Relaxed surfaces of V5Al2C3 (R-3m)

Miller indices refer to the conventional cell with roughly a = 2.9 Å, c = 46.3 Å. A slab's termination, or an adsorbate's site, needn't be the most stable one. Unless it was free, the lattice is the bulk crystal's, which may come from another functional.

A (0001) slab (2 Al, 3 C and 5 V atoms), relaxed in RPBE with the first 5 atoms held:
10
Lattice="2.9327 0 0 -1.4663 2.5398 0 0 0 27.9882" pbc="T T F"
C 1.466 0.847 10.581
V 0 0 11.698
Al 0 1.693 13.882
V 0 0 16.07
C 1.466 0.847 17.145
Al 0 0 7.287
V 0 1.693 9.458
V 0 1.693 18.375
C 0 0 19.658
V 1.466 0.847 20.645

A (0001) slab with N added as an adsorbate (6 Al, 9 C, 1 N and 15 V atoms), relaxed in RPBE with the first 21 atoms held:
31
Lattice="0 5.0796 0 -4.399 2.5398 0 0 0 27.9882" pbc="T T F"
Al 0 0 6.037
Al -1.466 2.54 6.037
Al -2.933 5.08 6.037
V -2.933 1.693 8.208
V 0 1.693 8.208
V -1.466 4.233 8.208
C -1.466 0.847 9.331
C -2.933 3.386 9.331
C 0 3.386 9.331
V 0 0 10.448
V -1.466 2.54 10.448
V -2.933 5.08 10.448
Al -2.933 1.693 12.632
Al 0 1.693 12.632
Al -1.466 4.233 12.632
V 0 0 14.82
V -1.466 2.54 14.82
V -2.933 5.08 14.82
C -1.466 0.847 15.895
C -2.933 3.386 15.895
C 0 3.386 15.895
V -2.933 1.693 17.1
V 0 1.693 17.162
V -1.466 4.233 17.162
C -4.392 2.536 18.382
C -1.473 2.536 18.382
C -2.933 5.087 18.382
V -1.574 0.909 19.466
V -2.933 3.261 19.466
V -4.291 5.989 19.466
N -2.932 1.693 20.543

A (0001) slab with N added as an adsorbate (6 Al, 9 C, 1 N and 15 V atoms), relaxed in RPBE with the first 21 atoms held:
31
Lattice="0 5.0796 0 -4.399 2.5398 0 0 0 27.9882" pbc="T T F"
V -1.466 0.847 6.093
V -2.933 3.386 6.093
V 0 3.386 6.093
C 0 0 7.08
C -1.466 2.54 7.08
C -2.933 5.08 7.08
V -2.933 1.693 8.363
V 0 1.693 8.363
V -1.466 4.233 8.363
C -1.466 0.847 9.593
C -2.933 3.386 9.593
C 0 3.386 9.593
V 0 0 10.668
V -1.466 2.54 10.668
V -2.933 5.08 10.668
Al -2.933 1.693 12.856
Al 0 1.693 12.856
Al -1.466 4.233 12.856
V 0 0 15.04
V -1.466 2.54 15.04
V -2.933 5.08 15.04
C -2.932 3.387 16.153
C -0.001 3.387 16.153
C -1.466 5.925 16.153
V -2.933 1.693 17.27
V 0 1.693 17.27
V -1.467 4.233 17.298
Al -1.466 2.467 19.387
Al -4.335 2.576 19.387
Al -2.994 5.115 19.387
N -1.465 4.232 19.95

A (0001) slab with H added as an adsorbate (14 Al, 21 C, 1 H and 35 V atoms), relaxed in RPBE with the first 35 atoms held:
71
Lattice="-1.4663 7.6193 0 -7.3317 2.5398 0 0 0 27.9882" pbc="T T F"
Al 0 0 6.036
Al -4.399 2.54 6.036
Al -1.466 2.54 6.036
Al -5.865 5.08 6.036
Al -2.933 5.08 6.036
Al -7.332 7.619 6.036
Al -4.399 7.619 6.036
V -2.933 1.693 8.206
V -7.332 4.233 8.206
V -4.399 4.233 8.206
V -1.466 4.233 8.206
V -5.865 6.773 8.206
V -2.933 6.773 8.206
V -7.332 9.313 8.206
C -1.466 0.847 9.329
C -5.865 3.386 9.329
C -2.933 3.386 9.329
C -7.332 5.926 9.329
C -4.399 5.926 9.329
C -1.466 5.926 9.329
C -5.865 8.466 9.329
V 0 0 10.448
V -4.399 2.54 10.448
V -1.466 2.54 10.448
V -5.865 5.08 10.448
V -2.933 5.08 10.448
V -7.332 7.619 10.448
V -4.399 7.619 10.448
Al -2.933 1.693 12.632
Al -7.332 4.233 12.632
Al -4.399 4.233 12.632
Al -1.466 4.233 12.632
Al -5.865 6.773 12.632
Al -2.933 6.773 12.632
Al -7.332 9.313 12.632
V -4.399 2.54 14.818
V -1.468 2.541 14.818
V -5.863 5.08 14.818
V -2.933 5.08 14.819
V -7.332 7.619 14.818
V -4.398 7.619 14.818
V -1.467 7.617 14.818
C -1.468 0.846 15.892
C -5.864 3.385 15.892
C -2.931 3.385 15.893
C -7.331 5.928 15.892
C -4.401 5.926 15.893
C -1.466 5.928 15.893
C -5.865 8.466 15.891
V -2.934 1.688 17.129
V -7.332 4.233 17.11
V -4.401 4.23 17.127
V -1.463 4.233 17.127
V -5.869 6.776 17.129
V -2.934 6.776 17.127
V -7.327 9.314 17.129
C -4.393 2.535 18.411
C -1.473 2.544 18.392
C -5.858 5.083 18.392
C -2.933 5.08 18.403
C -7.33 7.627 18.411
C -4.407 7.617 18.411
C -1.467 7.611 18.392
V -1.434 0.865 19.41
V -5.898 3.405 19.41
V -2.941 3.391 19.399
V -7.332 5.889 19.41
V -4.39 5.931 19.399
V -1.467 5.916 19.399
V -5.865 8.466 19.401
H -7.332 4.233 20.444

A (0001) slab with H added as an adsorbate (14 Al, 21 C, 1 H and 35 V atoms), relaxed in RPBE with the first 35 atoms held:
71
Lattice="-1.4663 7.6193 0 -7.3317 2.5398 0 0 0 27.9882" pbc="T T F"
Al 0 0 6.036
Al -4.399 2.54 6.036
Al -1.466 2.54 6.036
Al -5.865 5.08 6.036
Al -2.933 5.08 6.036
Al -7.332 7.619 6.036
Al -4.399 7.619 6.036
V -2.933 1.693 8.206
V -7.332 4.233 8.206
V -4.399 4.233 8.206
V -1.466 4.233 8.206
V -5.865 6.773 8.206
V -2.933 6.773 8.206
V -7.332 9.313 8.206
C -1.466 0.847 9.329
C -5.865 3.386 9.329
C -2.933 3.386 9.329
C -7.332 5.926 9.329
C -4.399 5.926 9.329
C -1.466 5.926 9.329
C -5.865 8.466 9.329
V 0 0 10.448
V -4.399 2.54 10.448
V -1.466 2.54 10.448
V -5.865 5.08 10.448
V -2.933 5.08 10.448
V -7.332 7.619 10.448
V -4.399 7.619 10.448
Al -2.933 1.693 12.632
Al -7.332 4.233 12.632
Al -4.399 4.233 12.632
Al -1.466 4.233 12.632
Al -5.865 6.773 12.632
Al -2.933 6.773 12.632
Al -7.332 9.313 12.632
V 0 0 14.812
V -4.399 2.54 14.813
V -1.463 2.539 14.815
V -5.867 5.082 14.815
V -2.933 5.079 14.812
V -7.334 7.617 14.815
V -4.399 7.62 14.812
C -1.459 0.843 15.886
C -5.866 3.387 15.889
C -2.932 3.387 15.889
C -7.332 5.926 15.896
C -4.399 5.934 15.886
C -1.473 5.922 15.886
C -5.865 8.465 15.889
V -2.922 1.687 17.116
V -7.331 4.23 17.124
V -4.399 4.245 17.116
V -1.469 4.233 17.124
V -5.864 6.775 17.124
V -2.933 6.773 17.122
V -7.342 9.306 17.116
C -4.399 2.54 18.294
C -1.47 2.537 18.416
C -5.861 5.077 18.416
C -2.944 5.075 18.417
C -7.332 7.624 18.416
C -4.397 7.631 18.417
C -8.789 10.152 18.417
V -1.456 0.847 19.397
V -5.816 3.358 19.41
V -2.982 3.357 19.41
V -7.332 5.926 19.393
V -4.405 5.935 19.397
V -1.472 5.917 19.397
V -5.866 8.523 19.41
H -4.399 2.54 20.561

A (0001) slab with N added as an adsorbate (14 Al, 21 C, 1 N and 35 V atoms), relaxed in RPBE with the first 35 atoms held:
71
Lattice="-1.4663 7.6193 0 -7.3317 2.5398 0 0 0 27.9882" pbc="T T F"
Al 0 0 6.036
Al -4.399 2.54 6.036
Al -1.466 2.54 6.036
Al -5.865 5.08 6.036
Al -2.933 5.08 6.036
Al -7.332 7.619 6.036
Al -4.399 7.619 6.036
V -2.933 1.693 8.206
V -7.332 4.233 8.206
V -4.399 4.233 8.206
V -1.466 4.233 8.206
V -5.865 6.773 8.206
V -2.933 6.773 8.206
V -7.332 9.313 8.206
C -1.466 0.847 9.329
C -5.865 3.386 9.329
C -2.933 3.386 9.329
C -7.332 5.926 9.329
C -4.399 5.926 9.329
C -1.466 5.926 9.329
C -5.865 8.466 9.329
V 0 0 10.448
V -4.399 2.54 10.448
V -1.466 2.54 10.448
V -5.865 5.08 10.448
V -2.933 5.08 10.448
V -7.332 7.619 10.448
V -4.399 7.619 10.448
Al -2.933 1.693 12.632
Al -7.332 4.233 12.632
Al -4.399 4.233 12.632
Al -1.466 4.233 12.632
Al -5.865 6.773 12.632
Al -2.933 6.773 12.632
Al -7.332 9.313 12.632
V -0.002 0 14.822
V -4.4 2.535 14.823
V -1.465 2.538 14.822
V -5.868 5.083 14.823
V -2.928 5.081 14.823
V -7.332 7.619 14.822
V -4.398 7.621 14.822
C -1.466 0.847 15.897
C -5.866 3.387 15.9
C -2.933 3.386 15.9
C -7.33 5.925 15.892
C -4.398 5.926 15.9
C -1.468 5.926 15.892
C -5.865 8.468 15.892
V -2.927 1.704 17.133
V -7.325 4.223 17.133
V -4.399 4.233 17.128
V -1.473 4.227 17.134
V -5.857 6.77 17.134
V -2.945 6.772 17.133
V -7.333 9.321 17.134
C -4.397 2.525 18.391
C -1.461 2.528 18.408
C -5.879 5.085 18.391
C -2.921 5.088 18.391
C -7.332 7.619 18.391
C -4.391 7.63 18.408
C -1.48 7.62 18.408
V -1.466 0.847 19.405
V -7.374 5.936 19.388
V -1.437 5.958 19.388
V -5.852 8.424 19.388
V -5.766 3.439 19.499
V -3.028 3.446 19.499
V -4.403 5.814 19.499
N -4.399 4.233 20.562

A (0001) slab with N added as an adsorbate (14 Al, 21 C, 1 N and 35 V atoms), relaxed in RPBE with the first 35 atoms held:
71
Lattice="-1.4663 7.6193 0 -7.3317 2.5398 0 0 0 27.9882" pbc="T T F"
V -1.466 0.847 6.093
V -5.865 3.386 6.093
V -2.933 3.386 6.093
V -7.332 5.926 6.093
V -4.399 5.926 6.093
V -1.466 5.926 6.093
V -5.865 8.466 6.093
C 0 0 7.08
C -4.399 2.54 7.08
C -1.466 2.54 7.08
C -5.865 5.08 7.08
C -2.933 5.08 7.08
C -7.332 7.619 7.08
C -4.399 7.619 7.08
V -2.933 1.693 8.363
V -7.332 4.233 8.363
V -4.399 4.233 8.363
V -1.466 4.233 8.363
V -5.865 6.773 8.363
V -2.933 6.773 8.363
V -7.332 9.313 8.363
C -1.466 0.847 9.593
C -5.865 3.386 9.593
C -2.933 3.386 9.593
C -7.332 5.926 9.593
C -4.399 5.926 9.593
C -1.466 5.926 9.593
C -5.865 8.466 9.593
V 0 0 10.668
V -4.399 2.54 10.668
V -1.466 2.54 10.668
V -5.865 5.08 10.668
V -2.933 5.08 10.668
V -7.332 7.619 10.668
V -4.399 7.619 10.668
Al -2.933 1.693 12.851
Al -7.334 4.236 12.851
Al -4.4 4.229 12.851
Al -1.465 4.232 12.851
Al -5.862 6.774 12.851
Al -2.934 6.772 12.851
Al -7.332 9.314 12.851
V -0.002 0.007 15.028
V -4.398 2.536 15.039
V -1.47 2.541 15.039
V -5.865 5.08 15.027
V -2.938 5.075 15.028
V -7.325 7.617 15.028
V -4.396 7.622 15.039
C -5.865 3.384 16.149
C -7.334 5.927 16.149
C -4.397 5.928 16.149
C -1.466 5.926 16.133
C -1.467 0.857 16.158
C -2.941 3.38 16.158
C -5.856 8.461 16.158
V -2.933 1.693 17.296
V -7.323 4.236 17.275
V -4.406 4.239 17.275
V -1.482 4.239 17.259
V -5.867 6.764 17.275
V -2.92 6.783 17.259
V -7.329 9.296 17.259
Al -4.473 2.596 19.422
Al -1.381 2.575 19.422
Al -2.931 5.154 19.413
Al -4.411 7.527 19.422
Al -7.397 7.583 19.413
Al -8.735 10.121 19.413
Al -5.865 5.08 19.505
N -2.933 1.693 19.939

A (0001) slab with OH added as an adsorbate (14 Al, 21 C, 1 H, 1 O and 35 V atoms), relaxed in RPBE with the first 35 atoms held:
72
Lattice="-1.4663 7.6193 0 -7.3317 2.5398 0 0 0 27.9882" pbc="T T F"
Al 0 0 6.036
Al -4.399 2.54 6.036
Al -1.466 2.54 6.036
Al -5.865 5.08 6.036
Al -2.933 5.08 6.036
Al -7.332 7.619 6.036
Al -4.399 7.619 6.036
V -2.933 1.693 8.206
V -7.332 4.233 8.206
V -4.399 4.233 8.206
V -1.466 4.233 8.206
V -5.865 6.773 8.206
V -2.933 6.773 8.206
V -7.332 9.313 8.206
C -1.466 0.847 9.329
C -5.865 3.386 9.329
C -2.933 3.386 9.329
C -7.332 5.926 9.329
C -4.399 5.926 9.329
C -1.466 5.926 9.329
C -5.865 8.466 9.329
V 0 0 10.448
V -4.399 2.54 10.448
V -1.466 2.54 10.448
V -5.865 5.08 10.448
V -2.933 5.08 10.448
V -7.332 7.619 10.448
V -4.399 7.619 10.448
Al -2.933 1.693 12.632
Al -7.332 4.233 12.632
Al -4.399 4.233 12.632
Al -1.466 4.233 12.632
Al -5.865 6.773 12.632
Al -2.933 6.773 12.632
Al -7.332 9.313 12.632
V 0 0.001 14.82
V -4.396 2.541 14.82
V -1.468 2.543 14.82
V -5.867 5.08 14.818
V -2.933 5.078 14.82
V -7.331 7.622 14.818
V -4.397 7.619 14.818
C -1.468 0.848 15.895
C -5.864 3.389 15.895
C -2.932 3.387 15.902
C -7.333 5.937 15.892
C -4.406 5.921 15.892
C -1.466 5.926 15.895
C -5.856 8.463 15.892
V -2.931 1.693 17.127
V -7.333 4.248 17.124
V -4.401 4.233 17.127
V -1.466 4.236 17.127
V -5.865 6.774 17.123
V -2.944 6.766 17.124
V -7.318 9.307 17.124
C 0 0.001 18.296
C -4.405 2.535 18.43
C -1.458 2.539 18.43
C -5.889 5.075 18.421
C -2.934 5.089 18.43
C -7.325 7.644 18.421
C -4.382 7.603 18.422
V -1.42 0.818 19.425
V -5.915 3.363 19.425
V -2.932 3.388 19.399
V -4.425 5.901 19.399
V -7.34 5.963 19.399
V -1.463 5.982 19.425
V -5.83 8.457 19.399
O 0 0.002 20.808
H -7.331 2.542 21.776

A (0001) slab with OH added as an adsorbate (14 Al, 21 C, 1 H, 1 O and 35 V atoms), relaxed in RPBE with the first 35 atoms held:
72
Lattice="-1.4663 7.6193 0 -7.3317 2.5398 0 0 0 27.9882" pbc="T T F"
Al 0 0 6.036
Al -4.399 2.54 6.036
Al -1.466 2.54 6.036
Al -5.865 5.08 6.036
Al -2.933 5.08 6.036
Al -7.332 7.619 6.036
Al -4.399 7.619 6.036
V -2.933 1.693 8.206
V -7.332 4.233 8.206
V -4.399 4.233 8.206
V -1.466 4.233 8.206
V -5.865 6.773 8.206
V -2.933 6.773 8.206
V -7.332 9.313 8.206
C -1.466 0.847 9.329
C -5.865 3.386 9.329
C -2.933 3.386 9.329
C -7.332 5.926 9.329
C -4.399 5.926 9.329
C -1.466 5.926 9.329
C -5.865 8.466 9.329
V 0 0 10.448
V -4.399 2.54 10.448
V -1.466 2.54 10.448
V -5.865 5.08 10.448
V -2.933 5.08 10.448
V -7.332 7.619 10.448
V -4.399 7.619 10.448
Al -2.933 1.693 12.632
Al -7.332 4.233 12.632
Al -4.399 4.233 12.632
Al -1.466 4.233 12.632
Al -5.865 6.773 12.632
Al -2.933 6.773 12.632
Al -7.332 9.313 12.632
V -4.402 2.543 14.818
V -1.462 2.541 14.818
V -5.865 5.079 14.818
V -2.931 5.08 14.82
V -7.333 7.619 14.82
V -4.4 7.615 14.818
V -1.465 7.618 14.82
C -1.468 0.846 15.895
C -5.865 3.385 15.892
C -2.931 3.385 15.895
C -7.332 5.926 15.892
C -4.398 5.926 15.892
C -1.466 5.926 15.898
C -5.864 8.468 15.895
V -2.932 1.693 17.107
V -7.339 4.23 17.13
V -4.392 4.227 17.13
V -1.472 4.233 17.136
V -5.863 6.781 17.13
V -2.929 6.778 17.137
V -7.328 9.306 17.136
C -4.409 2.544 18.393
C -1.457 2.546 18.393
C -5.865 5.079 18.385
C -2.924 5.083 18.416
C -7.339 7.624 18.416
C -4.397 7.608 18.393
C -1.466 7.61 18.416
V -1.514 0.879 19.427
V -2.936 3.328 19.427
V -5.894 3.404 19.394
V -7.301 5.943 19.394
V -4.399 5.891 19.394
V -1.466 5.926 19.418
V -5.812 8.491 19.427
O -2.932 1.693 20.813
H -2.932 1.693 21.78
